Relaxed structures from a DFT study of the ligand transfer F* + GeCl4 → Cl* + GeFCl3, which hands Cl to a top Zn atom (originally bonded to 4 F and 1 O) on fluorinated wurtzite ZnO(10-10), with 11.9 F per nm²

They can include metastable forms and reference structures, such as a clean host or a free molecule. Learned potentials proposed many of the starting structures, and made any amorphous part.

A slab (Cl4F32GeO48Zn64), relaxed in r2SCAN+rVV10 with the first 72 atoms held:
149
Lattice="12.232 0 0 -5.4269 10.9622 0 0 0 30" pbc="T T F"
F 7.604 2.604 6
F 3.189 5.344 6
F -1.225 8.085 6
F 6.592 10.825 6
F 5.708 0.108 6.566
F 1.293 2.848 6.566
F 9.11 5.589 6.566
F 4.696 8.329 6.566
Zn 0.763 1.065 7.164
Zn 8.58 3.806 7.164
Zn 4.166 6.546 7.164
Zn -0.249 9.287 7.164
Zn 6.806 1.475 7.353
Zn 2.391 4.216 7.353
Zn -2.023 6.957 7.353
Zn 5.794 9.697 7.353
O 2.419 0.333 7.753
O 10.237 3.073 7.753
O 5.822 5.814 7.753
O 1.407 8.554 7.753
F 8.484 0.379 7.923
F 4.069 3.119 7.923
F -0.345 5.86 7.923
F 7.472 8.6 7.923
O 11.643 0.29 8.563
Zn 10.093 1.431 8.645
O 7.228 3.031 8.563
Zn 5.678 4.171 8.645
O 2.813 5.771 8.563
Zn 1.264 6.912 8.645
O -1.601 8.512 8.563
Zn -3.151 9.652 8.645
Zn 3.641 1.34 8.679
Zn -0.774 4.081 8.679
Zn 7.043 6.822 8.679
Zn 2.629 9.562 8.679
F 5.519 0.695 8.988
F 1.105 3.436 8.988
F 8.922 6.176 8.988
F 4.507 8.917 8.988
Zn 12.2 0.006 10.413
Zn 7.785 2.747 10.413
Zn 3.371 5.487 10.413
Zn -1.044 8.228 10.413
O 9.46 1.704 10.505
O 5.045 4.444 10.505
O 0.63 7.185 10.505
O -3.784 9.925 10.505
O 3.331 1.725 10.573
O -1.083 4.466 10.573
O 6.734 7.206 10.573
O 2.319 9.947 10.573
Zn 6.114 0.017 10.766
Zn 1.699 2.757 10.766
Zn -2.716 5.498 10.766
Zn 5.102 8.238 10.766
Zn 9.171 0.023 11.44
Zn 10.832 2.724 11.447
Zn 4.756 2.763 11.44
Zn 0.342 5.504 11.44
Zn 6.417 5.465 11.447
Zn -4.073 8.244 11.44
Zn 2.002 8.205 11.447
Zn -2.412 10.946 11.447
O 0.27 1.677 11.48
O 6.446 1.766 11.519
O 8.087 4.417 11.48
O 2.031 4.507 11.519
O -2.384 7.247 11.519
O 3.673 7.158 11.48
O -0.742 9.898 11.48
O 5.433 9.988 11.519
O 2.486 0.294 13.344
O 8.664 0.392 13.308
Zn 0.797 1.319 13.342
O 10.296 3.033 13.341
O 4.257 3.128 13.314
Zn 8.61 4.063 13.348
O 5.887 5.769 13.349
O -0.16 5.869 13.31
Zn 4.207 6.811 13.344
O 1.469 8.513 13.345
O 7.656 8.611 13.308
Zn -0.213 9.547 13.347
Zn 6.984 1.41 13.378
Zn 2.575 4.145 13.372
Zn -1.839 6.885 13.373
Zn 5.985 9.64 13.371
Zn -0.5 4.117 14.047
Zn 7.322 6.857 14.046
Zn 2.901 9.6 14.05
Zn 3.916 1.379 14.061
O 5.551 0.337 14.216
O 1.134 3.073 14.192
O 8.956 5.817 14.209
O 4.546 8.572 14.187
O 11.681 0.335 14.347
O 7.258 3.074 14.344
O 2.856 5.813 14.316
O -1.57 8.553 14.328
Zn 9.999 1.367 14.423
Zn 5.58 4.108 14.444
Zn 1.18 6.841 14.43
Zn -3.243 9.589 14.42
F 3.318 2.057 15.842
F -1.103 4.764 15.831
F 6.731 7.535 15.828
F 2.319 10.275 15.834
Zn 1.429 2.698 16.084
Zn 9.254 5.431 16.103
Zn 4.856 8.211 16.08
Zn 0.429 10.919 16.111
Zn 0.094 0.065 16.201
Zn 7.895 2.793 16.199
Zn 3.488 5.542 16.177
Zn -0.936 8.26 16.175
O 9.449 1.655 16.274
O 5.021 4.389 16.304
O 0.605 7.121 16.274
O -3.794 9.87 16.271
F 1.823 4.512 16.759
F 6.282 1.731 16.879
F -2.554 7.208 16.876
F 5.287 9.962 16.896
O 3.591 7.232 16.967
O 0.242 1.715 17.081
O 8.044 4.447 17.069
O -0.757 9.896 17.068
Zn 9.034 0.094 17.475
Zn 4.606 2.822 17.503
Zn 0.201 5.569 17.479
Zn 8.011 8.301 17.461
Zn 10.806 2.436 17.659
Zn 6.389 5.157 17.687
Zn 1.963 7.926 17.652
Zn -2.422 10.602 17.657
F 3.574 1.395 18.259
F -0.909 4.218 18.269
F 6.901 6.951 18.261
F 2.513 9.696 18.271
F 9.855 1.214 18.826
F 1.029 6.696 18.832
F -3.396 9.399 18.824
F 5.497 3.889 18.855
Cl 2.273 3.767 19.699
Cl 4.172 6.682 20.011
Ge 3.108 5.179 21.06
Cl 1.549 6.054 22.177
Cl 4.436 4.153 22.339
